Relaxed point defects in Mg3ZnO4 (Cm)

Each is one defect in a periodic cell, named by the atoms that it adds and removes. Nearby atoms may have rearranged, and its site needn't be the most stable one. Unless it was free, the lattice is the bulk crystal's, which may come from another functional.

One interstitial C atom (CMg27O36Zn9, charge -2), loosely relaxed in r2SCAN:
73
Lattice="0 -9.8231 0 8.9291 0 4.9205 -8.5551 -4.9115 4.9702" pbc="T T T"
Mg -0.016 -9.801 0.038
Mg -0.03 -3.23 0.03
Mg 0.24 -6.493 0.163
O -0.002 -8.212 1.15
O -0.286 -4.801 1.118
O -0.085 -1.598 1.126
C 2.451 -6.303 1.467
O 2.719 -0.039 1.544
O 2.547 -3.178 1.579
Zn 1.924 -8.082 2.028
Zn 1.649 -1.566 2.121
Zn 1.486 -4.805 2.191
Mg -1.461 -11.471 2.527
Mg -1.369 -8.217 2.55
Mg 4.53 -6.551 2.532
Mg 4.311 -3.483 2.462
Mg 4.43 -0.061 2.514
Mg -1.515 -4.932 2.586
O 4.461 -1.743 3.542
O 4.58 -8.235 3.599
O -1.369 -6.574 3.647
O -1.395 -3.281 3.631
O -1.438 -9.863 3.656
O -4.515 -9.782 3.712
O 4.594 -4.964 3.743
O -4.484 -13.105 4.038
O 1.265 -8.223 4.01
O 7.181 -3.273 3.98
O 7.167 -0.037 4
O 1.262 -11.458 4.062
O -4.538 -6.611 4.066
O 7.32 -6.549 4.09
O 1.254 -4.847 4.182
Mg -5.447 -11.408 4.42
Mg 6.324 -8.162 4.525
Mg 6.195 -1.684 4.473
Mg 0.312 -9.824 4.565
Mg -5.452 -8.311 4.649
Mg 0.387 -6.561 4.553
Mg -5.434 -4.933 4.594
Mg 0.305 -3.239 4.616
Mg 6.353 -4.935 4.654
Mg 3.05 -8.184 4.845
Mg 3.049 -1.686 4.91
Mg -2.759 -13.14 5.028
Mg -2.961 -9.979 5.021
Mg -2.791 -6.639 4.991
Mg 3.08 -4.953 4.965
O 3.079 -9.827 5.906
O 3.038 -6.61 6.04
O 3.071 -3.296 6.038
O -2.524 -11.59 6.141
O -4.817 -10.463 6.068
O -2.82 -8.275 6.051
O -2.767 -4.989 6.058
O 5.871 -8.151 6.424
O 5.797 -1.685 6.39
O 0.017 -9.796 6.493
O -0.05 -6.601 6.489
O 5.715 -4.955 6.538
O -0.021 -3.341 6.53
Zn 4.863 -9.797 6.795
Zn -1.067 -8.24 7.014
Zn 4.775 -6.627 7.043
Zn -1.012 -4.958 7.028
Zn 4.799 -3.281 7.008
Zn -0.858 -11.456 7.14
Mg 1.769 -9.792 7.393
Mg 1.701 -3.324 7.439
Mg 1.681 -6.595 7.466
O 1.754 -11.462 8.387
O 1.761 -8.21 8.569
O 1.77 -4.948 8.55

One interstitial C atom (CMg27O36Zn9, charge -1, atomic moments summing to 0.6 μB), loosely relaxed in r2SCAN:
73
Lattice="0 -9.8231 0 8.9291 0 4.9205 -8.5551 -4.9115 4.9702" pbc="T T T"
Mg 0.076 -6.547 0.101
O -0.257 -8.258 1.048
O -0.293 -4.836 1.04
O -0.045 -1.637 1.128
C 2.27 -6.529 1.534
O 2.68 -0.056 1.548
O 2.667 -3.237 1.553
Zn 1.603 -8.276 2.038
Zn 1.555 -4.813 2.067
Zn 1.687 -1.642 2.122
Mg -1.43 -11.463 2.523
Mg 4.409 -9.799 2.514
Mg 4.4 -3.325 2.519
Mg -1.468 -8.194 2.563
Mg -1.483 -4.913 2.57
O -1.396 -9.834 3.624
O -1.351 -6.554 3.633
O -1.392 -3.27 3.623
O 4.448 -1.646 3.571
O 4.605 -8.215 3.658
O 4.615 -4.888 3.686
O -4.514 -9.802 3.949
O 1.29 -8.241 4.033
O 7.153 -6.548 3.982
O -4.509 -3.298 3.98
O 7.162 -3.221 3.967
O 7.158 -0.054 3.97
O 1.276 -11.462 4.055
O -4.509 -6.557 4.054
O 1.289 -4.854 4.06
Mg -5.444 -11.462 4.414
Mg 0.413 -6.551 4.523
Mg 6.171 -1.642 4.503
Mg 0.328 -9.831 4.572
Mg -5.443 -8.195 4.604
Mg 6.347 -8.222 4.63
Mg -5.44 -4.918 4.599
Mg 0.326 -3.265 4.582
Mg 6.361 -4.874 4.654
Mg 3.045 -11.465 4.94
Mg 3.082 -8.184 4.891
Mg 3.088 -4.918 4.908
Mg 8.884 -3.228 4.913
Mg 8.883 -0.044 4.916
Mg -2.798 -13.055 5.007
Mg -2.816 -9.884 5.003
Mg -2.767 -6.559 4.991
O 3.083 -9.817 6.001
O 3.027 -6.557 6.009
O 3.08 -3.281 6.016
O -2.404 -11.468 6.059
O -2.798 -8.212 6.053
O -2.79 -4.905 6.052
O -4.912 -11.376 6.278
O 5.794 -1.645 6.433
O 0.037 -9.753 6.5
O 5.761 -8.163 6.497
O -0.051 -6.555 6.452
O 5.746 -4.939 6.515
O 0.031 -3.347 6.507
Zn 4.822 -9.817 6.959
Zn -1.039 -8.186 7.008
Zn 4.749 -6.559 7.027
Zn -1.032 -4.922 7.009
Zn 4.813 -3.285 6.98
Zn -0.753 -11.46 7.079
Mg 1.746 -9.772 7.436
Mg 1.67 -6.554 7.43
Mg 1.737 -3.329 7.441
Mg -3.593 -11.456 7.649
O 1.725 -11.462 8.443
O 1.77 -8.163 8.556
O 1.768 -4.942 8.555

One interstitial C atom (CMg27O36Zn9, charge +1, atomic moments summing to 0.8 μB), loosely relaxed in r2SCAN:
73
Lattice="0 -9.8231 0 8.9291 0 4.9205 -8.5551 -4.9115 4.9702" pbc="T T T"
O -0.175 -8.216 1.044
O -0.178 -4.887 1.045
O -0.018 -1.64 1.12
O 2.666 -9.816 1.532
O 2.664 -3.286 1.532
C 2.236 -6.547 1.719
Zn 1.475 -8.406 2.125
Zn 1.465 -4.687 2.13
Zn 1.71 -1.638 2.103
Mg -1.403 -11.464 2.516
Mg 4.412 -9.811 2.502
Mg -1.468 -8.182 2.54
Mg -1.472 -4.925 2.542
Mg 4.41 -3.295 2.502
O -1.324 -9.819 3.597
O 4.542 -8.207 3.623
O -1.333 -6.554 3.618
O 4.542 -4.897 3.625
O -1.324 -3.286 3.597
O 4.451 -1.641 3.57
O 7.037 -6.549 3.914
O 1.318 -11.463 4.036
O -4.454 -9.788 3.992
O 1.321 -8.21 4.044
O 1.321 -4.89 4.048
O -4.455 -3.311 3.996
O 7.155 -3.239 3.99
O 7.155 -0.039 3.987
O -4.489 -6.551 4.054
Mg -5.322 -11.46 4.248
Mg 6.176 -1.639 4.513
Mg 0.375 -9.836 4.582
Mg 6.263 -8.252 4.597
Mg -5.427 -8.181 4.577
Mg 0.391 -6.55 4.569
Mg -5.427 -4.921 4.577
Mg 6.262 -4.849 4.599
Mg 0.373 -3.265 4.586
Mg 3.098 -8.19 4.947
Mg 8.819 -6.551 4.898
Mg 8.886 -3.232 4.905
Mg 8.885 -0.048 4.904
Mg 3.069 -11.464 4.956
Mg -2.722 -9.821 4.969
Mg -2.746 -6.553 4.988
Mg 3.1 -4.914 4.951
Mg -2.722 -3.283 4.969
O -2.555 -11.464 6.012
O 3.078 -9.831 6.047
O 3.044 -6.553 6.028
O -2.771 -8.197 6.062
O -2.773 -4.908 6.06
O 3.078 -3.272 6.05
O -5.14 -11.436 6.34
O 5.798 -11.463 6.452
O 0.012 -9.779 6.503
O 5.771 -8.161 6.475
O -0.037 -6.549 6.481
O 5.768 -4.942 6.476
O 0.009 -3.317 6.506
Zn -0.847 -11.458 6.979
Zn 4.84 -9.806 6.965
Zn -1.028 -8.17 7.03
Zn 4.763 -6.553 7.031
Zn -1.031 -4.928 7.026
Zn 4.84 -3.296 6.969
Mg 1.689 -6.551 7.449
Mg 1.717 -9.785 7.459
Mg 1.715 -3.317 7.46
Mg -3.532 -11.463 7.695
O 1.76 -11.462 8.568
O 1.774 -8.175 8.56
O 1.774 -4.928 8.56

One interstitial C atom (CMg27O36Zn9, charge +3, atomic moments summing to 0.7 μB), loosely relaxed in r2SCAN:
73
Lattice="0 -9.8231 0 8.9291 0 4.9205 -8.5551 -4.9115 4.9702" pbc="T T T"
O -0.066 -8.19 1.053
O 0.029 -4.923 1.084
O 0.026 -1.632 1.085
Zn 1.598 -4.681 2.144
Zn 1.596 -1.87 2.144
Zn 1.415 -8.19 2.217
Mg -1.399 -11.445 2.504
Mg -1.451 -8.189 2.506
Mg -1.395 -4.934 2.503
Mg 4.479 -3.277 2.484
Mg 4.633 -9.805 2.564
Mg 4.629 -6.572 2.56
O -1.287 -9.817 3.573
O 4.55 -8.187 3.634
O -1.286 -6.562 3.572
O 4.479 -4.916 3.567
O -1.313 -3.278 3.563
O 4.478 -1.64 3.569
O 1.354 -11.461 4.005
O -4.416 -9.797 4.003
O 7.154 -9.831 3.98
O -4.416 -6.579 4.002
O 7.16 -6.543 3.979
O 1.356 -4.912 4.004
O 7.152 -3.274 4.004
O 1.379 -8.187 4.07
Mg -5.464 -11.31 4.367
Mg -5.465 -5.068 4.371
Mg -5.376 -8.188 4.521
Mg 6.228 -4.922 4.49
Mg 6.226 -1.63 4.495
O -4.587 -13.101 4.57
Mg 0.395 -9.822 4.573
Mg 6.272 -8.185 4.552
Mg 0.397 -6.551 4.57
Mg 0.39 -3.276 4.558
Mg 3.091 -11.437 4.946
Mg 3.093 -4.94 4.946
Mg -2.68 -9.811 4.961
Mg 3.145 -8.188 4.977
Mg -2.679 -6.565 4.958
Mg -2.518 -13.101 5.098
C -4.96 -13.1 5.908
O 3.088 -9.832 6.046
O -2.738 -8.187 6.042
O 3.09 -6.545 6.046
O -2.663 -11.422 6.055
O -2.663 -4.956 6.055
O 3.089 -3.277 6.051
O -5.594 -14.256 6.307
O -5.599 -11.944 6.301
O -0.062 -13.101 6.44
O 5.815 -11.45 6.442
O 5.805 -8.186 6.44
O 5.822 -4.927 6.437
O -0.019 -9.793 6.471
O -5.81 -8.187 6.461
O -0.014 -6.575 6.468
Zn 4.915 -3.28 6.633
Zn -0.943 -11.421 7.035
Zn 4.834 -9.793 6.974
Zn -1.021 -8.18 7.023
Zn 4.836 -6.579 6.974
Zn -0.945 -4.955 7.038
Mg 1.648 -13.101 7.405
Mg 1.686 -9.785 7.41
Mg 1.689 -6.59 7.411
O 1.746 -11.455 8.488
O 1.806 -8.188 8.546
O 1.745 -4.923 8.492
Mg 0.353 -8.189 9.844
Mg 0.337 -11.455 9.854
Mg 0.332 -4.924 9.854

One interstitial Cu atom (CuMg27O36Zn9, charge +1), relaxed in r2SCAN:
73
Lattice="0 -9.8231 0 8.9291 0 4.9205 -8.5551 -4.9115 4.9702" pbc="T T T"
O -0.305 -8.109 0.968
O -0.188 -1.68 1.021
O 0.016 -4.925 1.101
O 2.102 -9.763 1.215
O 2.682 -6.54 1.527
O 2.704 -3.228 1.516
Zn 1.33 -7.89 1.993
Zn 1.603 -1.685 2.019
Zn 1.747 -4.869 2.087
Cu 3.306 -9.093 2.402
Mg -1.528 -8.185 2.523
Mg 4.457 -6.542 2.466
Mg -1.377 -4.901 2.494
Mg 4.444 -3.268 2.491
Mg -1.413 -11.455 2.562
O 4.566 -8.283 3.545
O -1.309 -9.798 3.598
O -1.328 -6.555 3.569
O 4.468 -4.928 3.552
O -1.316 -3.275 3.601
O 4.692 -1.74 3.689
O -4.5 -13.114 4.042
O 1.378 -11.438 3.957
O -4.475 -9.817 4.045
O 1.376 -8.144 3.951
O -4.486 -6.511 4.034
O 1.335 -4.896 4.015
Mg 0.439 -9.796 4.511
Mg 0.395 -6.536 4.525
Mg -5.506 -4.903 4.463
Mg 6.185 -4.904 4.499
Mg 0.421 -3.239 4.514
Mg -5.42 -11.453 4.568
Mg -5.396 -8.174 4.563
Mg 6.391 -8.144 4.638
Mg 6.434 -1.769 4.724
Mg -2.724 -6.535 4.95
Mg 3.083 -4.895 4.938
Mg 3.15 -1.632 4.896
Mg -2.726 -9.817 4.963
Mg -8.522 -8.236 4.95
Mg 3.127 -8.18 4.975
Mg -8.481 -4.909 4.993
Mg -2.734 -3.305 4.96
O -2.761 -11.471 6.016
O 3.064 -9.832 5.999
O -2.754 -8.172 6.038
O 3.109 -6.537 6.004
O -2.524 -4.929 6.034
O 3.114 -3.254 6.006
O 0.045 -13.006 6.436
O -0.003 -9.81 6.427
O 0.038 -6.614 6.44
O 5.826 -4.897 6.435
O 5.797 -11.452 6.548
O 5.705 -8.185 6.452
Zn -0.684 -4.891 6.935
Zn -1.011 -11.42 6.959
Zn 4.771 -9.843 7.024
Zn -1.007 -8.202 7.002
Zn 4.823 -6.499 7.012
Zn 4.826 -3.28 7.02
Mg 1.752 -13.036 7.403
Mg 1.71 -9.819 7.417
Mg 1.743 -6.592 7.408
Mg -3.139 -5.094 7.826
O 1.703 -4.904 8.396
O 1.783 -11.438 8.533
O 1.818 -8.195 8.523
O -1.436 -11.423 8.886
O -1.317 -8.27 8.939
O -1.433 -4.945 8.885
Mg 0.302 -11.375 9.795

One interstitial Cu atom (CuMg27O36Zn9, charge +3, atomic moments summing to 1.9 μB), relaxed in r2SCAN:
73
Lattice="0 -9.8231 0 8.9291 0 4.9205 -8.5551 -4.9115 4.9702" pbc="T T T"
O -0.069 -8.189 1.041
O 0.061 -4.963 1.064
O 0.058 -1.594 1.064
Zn 1.566 -8.189 2.081
Zn 1.749 -4.91 2.061
Zn 1.748 -1.648 2.06
Mg -1.337 -11.423 2.46
Mg -1.442 -8.189 2.495
Mg -1.337 -4.953 2.459
Mg 4.42 -3.278 2.499
Mg 4.556 -6.332 2.677
Mg 4.555 -0.226 2.684
O 4.471 -8.19 3.385
O -1.16 -3.277 3.445
O -1.333 -9.831 3.592
O -1.334 -6.546 3.59
O 4.521 -4.791 3.702
O 4.524 -1.768 3.705
O 7.073 -9.844 3.942
O 7.076 -6.531 3.943
O 1.419 -11.43 3.977
O -4.471 -9.819 4.012
O 1.34 -8.186 3.986
O -4.471 -6.554 4.012
O 1.42 -4.946 3.977
O 7.252 -3.277 4.03
O -4.428 -13.099 4.221
Mg -5.493 -11.385 4.436
Mg -5.496 -4.99 4.433
Mg 0.399 -9.824 4.524
Mg -5.415 -8.187 4.514
Mg 6.211 -8.187 4.497
Mg 0.397 -6.55 4.523
Mg 0.513 -3.277 4.452
Mg 6.263 -4.849 4.593
Mg 6.265 -1.705 4.596
Mg 3.075 -8.188 4.915
Mg -2.383 -3.274 4.856
Mg 3.102 -11.484 5.024
Mg -2.743 -9.819 4.951
Mg -8.482 -8.191 4.979
Mg -2.743 -6.554 4.95
Mg 3.102 -4.894 5.025
O 3.086 -9.808 6.01
O 3.087 -6.57 6.012
O -2.845 -11.574 6.058
O -2.765 -8.186 6.069
O -2.853 -4.796 6.06
O 3.082 -3.277 6.141
Cu -4.385 -13.106 6.208
O -0.126 -3.272 6.345
O -0.071 -9.828 6.437
O 5.781 -8.188 6.391
O -0.072 -6.539 6.435
O -5.692 -14.619 6.456
O -5.688 -11.591 6.454
O 5.816 -11.476 6.515
O -5.844 -8.19 6.459
O 5.817 -4.9 6.51
Zn -0.983 -11.438 7.02
Zn 4.822 -9.809 6.993
Zn -1.02 -8.182 7.048
Zn 4.825 -6.567 6.994
Zn -0.979 -4.926 7.02
Zn 4.859 -3.279 7.008
Mg 1.597 -13.1 7.397
Mg 1.679 -9.802 7.398
Mg 1.678 -6.574 7.398
O 1.707 -11.469 8.477
O 1.792 -8.188 8.495
O 1.703 -4.907 8.479
Mg 0.301 -11.465 9.835
Mg 0.297 -4.914 9.837

One interstitial Cu atom (CuMg27O36Zn9, charge -1), loosely relaxed in r2SCAN:
73
Lattice="0 -9.8231 0 8.9291 0 4.9205 -8.5551 -4.9115 4.9702" pbc="T T T"
O -0.658 -8.09 0.693
O -0.662 -5.008 0.692
O -0.003 -1.637 1.082
O 2.691 -9.775 1.572
O 2.691 -3.316 1.575
Cu 0.329 -6.542 1.716
Zn 1.748 -1.633 2.068
Zn 2.037 -8.006 2.262
Zn 2.04 -5.088 2.267
Mg -1.345 -11.46 2.52
Mg 4.457 -9.803 2.513
Mg -1.542 -8.195 2.458
Mg -1.549 -4.901 2.457
Mg 4.459 -3.294 2.511
O -1.328 -9.786 3.564
O -1.369 -6.548 3.562
O -1.33 -3.312 3.563
O 4.446 -1.638 3.563
O 4.576 -8.244 3.661
O 4.575 -4.855 3.658
O -4.546 -13.092 4.024
O 1.275 -11.462 3.995
O -4.547 -9.822 4.026
O -4.521 -6.546 4.136
O 1.481 -8.222 4.179
O 1.486 -4.876 4.185
Mg 0.415 -9.781 4.52
Mg 0.484 -6.548 4.462
Mg 0.413 -3.321 4.521
Mg 6.162 -1.636 4.507
Mg -5.477 -11.458 4.649
Mg -5.472 -8.196 4.617
Mg 6.334 -8.235 4.613
Mg -5.471 -4.896 4.613
Mg 6.333 -4.862 4.61
Mg 3.031 -11.46 4.909
Mg -2.783 -9.816 4.908
Mg 8.847 -9.82 4.896
Mg -2.784 -3.284 4.908
Mg 8.848 -3.277 4.897
Mg -2.737 -6.55 4.988
Mg 3.227 -8.189 5.06
Mg 3.232 -4.907 5.064
O -2.618 -11.462 5.883
O 3.103 -9.879 6.043
O -2.764 -8.207 6.024
O -2.767 -4.894 6.024
O 3.103 -3.216 6.044
O 3.067 -6.55 6.123
O -0.048 -6.554 6.388
O 5.863 -11.454 6.461
O 0.036 -9.79 6.458
O 5.631 -8.187 6.492
O 5.627 -4.897 6.488
O 0.03 -3.315 6.459
O -5.294 -11.46 6.573
Zn -0.916 -11.462 6.76
Zn 4.798 -9.886 7.033
Zn -1.008 -8.184 6.978
Zn -1.011 -4.927 6.976
Zn 4.798 -3.196 7.031
Zn 4.752 -6.542 7.123
Mg 1.754 -9.797 7.429
Mg 1.634 -6.55 7.437
Mg 1.751 -3.302 7.427
Mg -3.644 -11.462 7.623
O 1.764 -11.462 8.472
O 1.745 -4.919 8.549
O -1.702 -11.46 8.606
O 1.746 -8.18 8.551
O -1.427 -8.103 8.879
O -1.427 -4.992 8.878
Mg 0.073 -11.462 9.389

One interstitial Cu atom (CuMg27O36Zn9, atomic moments summing to 0.7 μB), loosely relaxed in r2SCAN:
73
Lattice="0 -9.8231 0 8.9291 0 4.9205 -8.5551 -4.9115 4.9702" pbc="T T T"
O -0.464 -8.085 0.796
O -0.473 -5.012 0.791
O -0.015 -1.637 1.077
O 2.724 -9.823 1.544
O 2.723 -3.267 1.546
Cu 0.465 -6.547 1.767
Zn 1.718 -1.631 2.068
Zn 2.118 -8.141 2.306
Zn 2.114 -4.953 2.303
Mg -1.368 -11.461 2.507
Mg -1.517 -8.197 2.46
Mg -1.522 -4.902 2.457
Mg 4.484 -3.252 2.494
Mg 4.484 -0.023 2.494
O -1.334 -9.798 3.564
O 4.493 -8.239 3.605
O -1.33 -6.549 3.559
O 4.494 -4.859 3.606
O -1.335 -3.302 3.563
O 4.482 -1.638 3.584
O 7.133 -3.231 3.94
O 7.132 -0.04 3.94
O -4.535 -13.097 4.02
O 1.297 -11.461 3.995
O -4.536 -9.82 4.02
O 1.425 -8.213 4.139
O -4.495 -6.548 4.088
O 1.428 -4.885 4.14
Mg 0.394 -9.804 4.528
Mg 0.447 -6.548 4.53
Mg 0.393 -3.295 4.528
Mg 6.199 -1.636 4.525
Mg -5.467 -11.459 4.592
Mg -5.456 -8.186 4.582
Mg 6.255 -8.232 4.574
Mg -5.455 -4.909 4.58
Mg 6.257 -4.864 4.575
Mg 3.051 -11.461 4.918
Mg -2.776 -9.813 4.907
Mg 8.871 -9.816 4.904
Mg -2.776 -3.287 4.907
Mg 8.872 -3.282 4.903
Mg -2.724 -6.55 4.966
Mg 3.178 -8.194 5.051
Mg 3.179 -4.905 5.053
O -2.696 -11.462 5.916
O 3.088 -9.868 6.042
O -2.746 -8.198 6.018
O -2.746 -4.902 6.018
O 3.086 -3.231 6.042
O 3.056 -6.55 6.096
O -0.046 -6.548 6.436
O -5.497 -11.458 6.546
O 5.842 -11.457 6.459
O 0.006 -9.806 6.462
O 5.669 -8.191 6.46
O 5.662 -4.9 6.461
O 0.003 -3.291 6.461
Zn -0.975 -11.458 6.804
Zn 4.798 -9.877 7.022
Zn -1.007 -8.186 6.995
Zn -1.008 -4.912 6.996
Zn 4.795 -3.21 7.021
Zn 4.766 -6.549 7.078
Mg 1.731 -9.806 7.429
Mg 1.729 -3.293 7.428
Mg 1.651 -6.55 7.452
Mg -3.764 -11.46 7.581
O 1.751 -11.462 8.484
O 1.753 -8.184 8.542
O 1.752 -4.915 8.542
O -1.707 -11.46 8.672
Mg 0.079 -11.461 9.443

One interstitial Cu atom (CuMg27O36Zn9, charge +2, atomic moments summing to 0.9 μB), relaxed in r2SCAN:
73
Lattice="0 -9.8231 0 8.9291 0 4.9205 -8.5551 -4.9115 4.9702" pbc="T T T"
O -0.406 -8.107 0.911
O -0.175 -1.682 1.016
O 0.039 -4.947 1.081
O 2.106 -9.719 1.321
O 2.707 -6.589 1.541
O 2.705 -3.223 1.497
Zn 1.228 -7.784 1.838
Zn 1.573 -1.721 2.007
Zn 1.774 -4.867 2.062
Mg -1.408 -11.469 2.548
Mg -1.605 -8.195 2.508
Mg 4.494 -6.52 2.481
Mg -1.336 -4.92 2.496
Mg 4.442 -3.245 2.472
Cu 3.04 -9.034 2.714
O 4.46 -4.896 3.549
O -1.295 -9.794 3.576
O 4.538 -8.276 3.566
O -1.267 -6.597 3.565
O -1.297 -3.287 3.591
O 4.627 -1.666 3.637
O 1.567 -8.234 3.85
O 1.394 -1.627 3.945
O -4.506 -13.116 4.045
O 1.35 -4.917 3.983
O -4.46 -9.819 4.061
O -4.468 -6.499 4.071
Mg 0.454 -9.822 4.496
Mg -5.391 -8.172 4.547
Mg 0.479 -6.583 4.5
Mg -5.496 -4.897 4.518
Mg 6.172 -4.891 4.496
Mg 0.436 -3.26 4.507
Mg -5.413 -11.451 4.566
Mg 6.444 -8.139 4.659
Mg 6.385 -1.762 4.681
Mg 3.08 -4.881 4.931
Mg -2.729 -3.292 4.928
Mg 3.141 -1.653 4.921
Mg -2.704 -9.817 4.969
Mg -2.684 -6.541 4.952
Mg -8.54 -4.93 4.967
Mg 3.342 -8.159 5.181
O -2.754 -11.478 6.007
O 3.077 -9.862 6.027
O -2.739 -8.171 6.038
O 3.096 -6.482 6.05
O -2.576 -4.909 6.018
O 3.123 -3.266 6.021
O 0.061 -13.034 6.434
O 0.006 -9.813 6.405
O 5.606 -8.175 6.42
O 0.047 -6.624 6.404
O 5.86 -4.903 6.442
O 5.805 -11.472 6.524
Zn -0.996 -11.44 6.925
Zn -0.712 -4.909 6.89
Zn -1 -8.21 7.001
Zn 4.837 -3.301 7.027
Zn 4.782 -9.899 7.059
Zn 4.814 -6.436 7.064
Mg 1.763 -13.057 7.422
Mg 1.706 -9.828 7.42
Mg 1.723 -6.573 7.435
Mg -3.149 -5.033 7.812
O 1.781 -11.446 8.541
O 1.816 -8.197 8.514
O 1.715 -4.906 8.459
O -1.48 -11.413 8.842
O -1.33 -8.258 8.934
O -1.451 -4.945 8.859
Mg 0.256 -11.347 9.729
Mg 0.401 -8.239 9.861

One interstitial P atom (Mg27O36PZn9, charge -3), loosely relaxed in r2SCAN:
73
Lattice="0 -9.8231 0 8.9291 0 4.9205 -8.5551 -4.9115 4.9702" pbc="T T T"
O -0.855 -8.336 0.515
O -0.833 -4.774 0.528
O 0.019 -1.635 1.035
O 2.807 -9.841 1.622
O 2.775 -3.263 1.616
P 0.767 -6.587 1.821
Zn 1.763 -1.627 2.071
Zn 2.224 -5.035 2.318
Mg -1.387 -8.08 2.374
Zn 2.302 -8.059 2.359
Mg -1.37 -5.023 2.384
Mg -1.302 -1.637 2.506
Mg 4.562 -9.829 2.564
Mg 4.531 -3.286 2.559
O -1.32 -9.751 3.52
O -1.314 -3.345 3.519
O 4.388 -1.646 3.615
O 4.577 -8.25 3.685
O -1.517 -6.553 3.686
O 4.598 -4.837 3.708
O 1.246 -11.457 3.998
O -4.597 -13.061 4.065
O -4.591 -9.856 4.06
O -4.611 -6.549 4.164
O 1.554 -8.262 4.311
O 1.536 -4.834 4.285
Mg 0.494 -6.554 4.357
Mg 0.398 -9.759 4.514
Mg 0.396 -3.33 4.517
Mg 6.087 -1.643 4.532
Mg 6.336 -8.286 4.606
Mg -5.5 -8.216 4.644
Mg -5.502 -4.881 4.65
Mg 6.351 -4.803 4.623
Mg -5.642 -11.458 4.768
Mg -2.785 -9.843 4.893
Mg -2.782 -3.262 4.885
Mg 2.987 -11.462 4.952
Mg -2.848 -6.551 5.011
Mg 3.291 -8.201 5.146
Mg 3.271 -4.897 5.122
O -2.429 -11.467 5.862
O -2.793 -8.226 6.006
O -2.784 -4.875 5.998
O 3.139 -9.908 6.106
O 3.132 -3.2 6.102
O 3.148 -6.542 6.155
O 0.011 -6.548 6.341
O 0.048 -9.762 6.448
O 5.621 -8.196 6.52
O 5.646 -4.901 6.541
O 0.055 -3.334 6.452
O 5.887 -1.643 6.483
O -5.004 -11.416 6.581
Zn -0.801 -11.46 6.879
Zn -0.999 -8.147 6.872
Zn -0.995 -4.946 6.865
Zn 4.84 -9.893 7.092
Zn 4.832 -3.218 7.091
Zn 4.825 -6.544 7.184
Mg 1.737 -9.8 7.446
Mg 1.682 -6.549 7.385
Mg 1.74 -3.298 7.454
Mg -3.483 -11.448 7.663
O 1.66 -11.458 8.444
O 1.746 -8.156 8.526
O 1.74 -4.944 8.532
O -1.689 -11.455 8.656
O -1.535 -8.016 8.727
O -1.564 -5.079 8.713
Mg 0.069 -11.464 9.671
Mg 0.209 -8.103 9.73
Mg 0.191 -5.002 9.718

One interstitial P atom (Mg27O36PZn9, charge -1), loosely relaxed in r2SCAN:
73
Lattice="0 -9.8231 0 8.9291 0 4.9205 -8.5551 -4.9115 4.9702" pbc="T T T"
Mg 0.007 -9.823 0.033
O -0.306 -8.07 0.941
O -0.304 -1.752 0.942
O 0 -4.911 1.11
P 2.555 -9.814 1.694
Zn 1.446 -7.923 1.988
Zn 1.448 -1.896 1.985
Zn 1.735 -4.908 2.106
Mg -1.446 -4.912 2.45
Mg -1.435 -11.49 2.557
Mg -1.438 -8.157 2.556
Mg 5.01 -9.823 2.906
O 3.072 -9.823 3.26
O 4.463 -4.911 3.505
O -1.304 -9.823 3.56
O -1.375 -6.498 3.598
O -1.375 -3.326 3.598
O 4.806 -7.981 3.67
O 4.808 -1.84 3.67
O -4.456 -6.571 3.913
O -4.457 -3.249 3.912
O -4.467 -9.822 3.978
O 7.128 -9.821 3.953
O 1.206 -8.049 3.952
O 1.318 -4.911 4.019
O 1.205 -1.773 3.95
Mg -5.332 -4.911 4.341
Mg 0.479 -9.822 4.415
Mg 6.182 -4.91 4.426
Mg -5.397 -11.452 4.525
Mg -5.396 -8.191 4.524
Mg 0.333 -6.488 4.568
Mg 0.334 -3.334 4.568
Mg 3.105 -8.269 4.68
Mg 6.478 -8.067 4.651
Mg 6.482 -1.752 4.651
Mg 3.106 -1.557 4.679
Mg -2.726 -9.824 4.898
Mg 3.086 -4.913 4.894
Mg -2.774 -6.516 4.963
Mg -2.775 -3.307 4.963
O 3.06 -6.595 5.925
O 3.06 -3.231 5.925
O -2.746 -11.456 5.973
O 3.082 -9.825 5.955
O -2.744 -8.192 5.974
O -2.66 -4.912 6.088
O -5.851 -11.391 6.445
O 0.02 -9.826 6.354
O -5.848 -8.25 6.444
O 5.777 -4.914 6.357
O -0.003 -13.085 6.487
O 5.817 -11.452 6.493
O 5.814 -8.2 6.493
O -0.003 -6.566 6.486
Zn -0.998 -11.426 6.943
Zn 4.792 -9.828 6.931
Zn -0.995 -8.226 6.942
Zn 4.794 -6.589 6.873
Zn 4.795 -3.24 6.872
Zn -0.895 -4.915 7.016
Mg 1.737 -9.823 7.344
Mg 1.744 -13.062 7.385
Mg -4.096 -11.46 7.41
Mg -4.094 -8.184 7.411
Mg 1.744 -6.584 7.385
O 1.815 -11.436 8.483
O 1.815 -8.21 8.483
O 1.777 -4.911 8.49
O -1.299 -11.345 8.868
O -1.298 -8.299 8.868
Mg 0.387 -11.36 9.801
Mg 0.388 -8.285 9.802
